Relaxed structures from a DFT study of gaseous W(vinyl)F5; name: pentafluoro(vinyl)tungsten

They can include metastable forms and fragments. An ion may have rearranged or come apart. Learned potentials proposed many of the starting structures.

The neutral form of W(vinyl)F5 (2 C, 5 F, 3 H and 1 W atoms, singlet), relaxed in ωB97X-D3(BJ):
11
pbc="F F F"
W -0.086 -0.705 -0.921
C 0.404 1.037 1.578
C -0.439 0.672 0.617
H 1.429 0.682 1.602
H 0.096 1.704 2.38
H -1.452 1.077 0.614
F -0.249 0.751 -2.045
F -1.897 -0.936 -1.155
F 1.654 -0.526 -0.313
F 0.749 -1.49 -2.4
F -0.21 -2.265 0.044

The cation of W(vinyl)F5 (2 C, 5 F, 3 H and 1 W atoms, charge +1, doublet), relaxed in ωB97X-D3(BJ):
11
pbc="F F F"
W -0.091 0.308 -1.245
C 0.13 0.389 1.152
C 0.018 -0.961 1.243
H 1.097 0.864 1.299
H -0.767 0.975 1.342
H -0.924 -1.506 1.286
F -0.246 2.1 -0.986
F -1.763 -0.364 -1.088
F 1.513 -0.511 -1.206
F -0.03 0.435 -3.072
F 1.064 -1.731 1.275

The anion of W(vinyl)F5 (2 C, 5 F, 3 H and 1 W atoms, charge -1, doublet), relaxed in ωB97X-D3(BJ):
11
pbc="F F F"
W -0.054 -0.669 -0.956
C 0.372 1.106 1.613
C -0.477 0.557 0.742
H 1.446 0.96 1.521
H 0.039 1.722 2.449
H -1.538 0.764 0.919
F 0.083 0.857 -2.116
F -1.877 -0.733 -1.343
F 1.729 -0.506 -0.434
F 0.558 -1.773 -2.457
F -0.282 -2.283 0.062

The neutral form of W(vinyl)F4 (2 C, 4 F, 3 H and 1 W atoms, doublet), relaxed in ωB97X-D3(BJ):
10
pbc="F F F"
W 0.927 0.58 0.625
C -1.007 -0.875 -1.089
C -0.884 -0.169 0.038
H -0.159 -1.068 -1.737
H -1.968 -1.282 -1.398
H -1.747 0.015 0.675
F 1.793 -0.666 1.649
F 1.82 -0.096 -0.914
F 1.123 2.277 -0.031
F 0.102 1.284 2.182

The cation of W(vinyl)F4 (2 C, 4 F, 3 H and 1 W atoms, charge +1, singlet), relaxed in ωB97X-D3(BJ):
10
pbc="F F F"
W 0.901 0.577 0.626
C -1.004 -0.879 -1.106
C -0.858 -0.188 0.037
H -0.186 -1.081 -1.79
H -1.982 -1.266 -1.382
H -1.694 0.001 0.708
F 1.863 -0.548 1.651
F 1.698 -0.098 -0.859
F 1.181 2.248 0.017
F 0.081 1.236 2.099

The anion of W(vinyl)F4 (2 C, 4 F, 3 H and 1 W atoms, charge -1, singlet), relaxed in ωB97X-D3(BJ):
10
pbc="F F F"
W 0.325 0.469 0.638
C -0.095 -0.527 -1.183
C -0.931 -0.739 -0.019
H 0.632 -1.279 -1.508
H -0.452 0.098 -2.009
H -1.83 -1.285 0.243
F 1.427 -0.64 1.751
F 2.009 0.967 -0.22
F -0.333 2.185 0.085
F -0.752 0.751 2.222
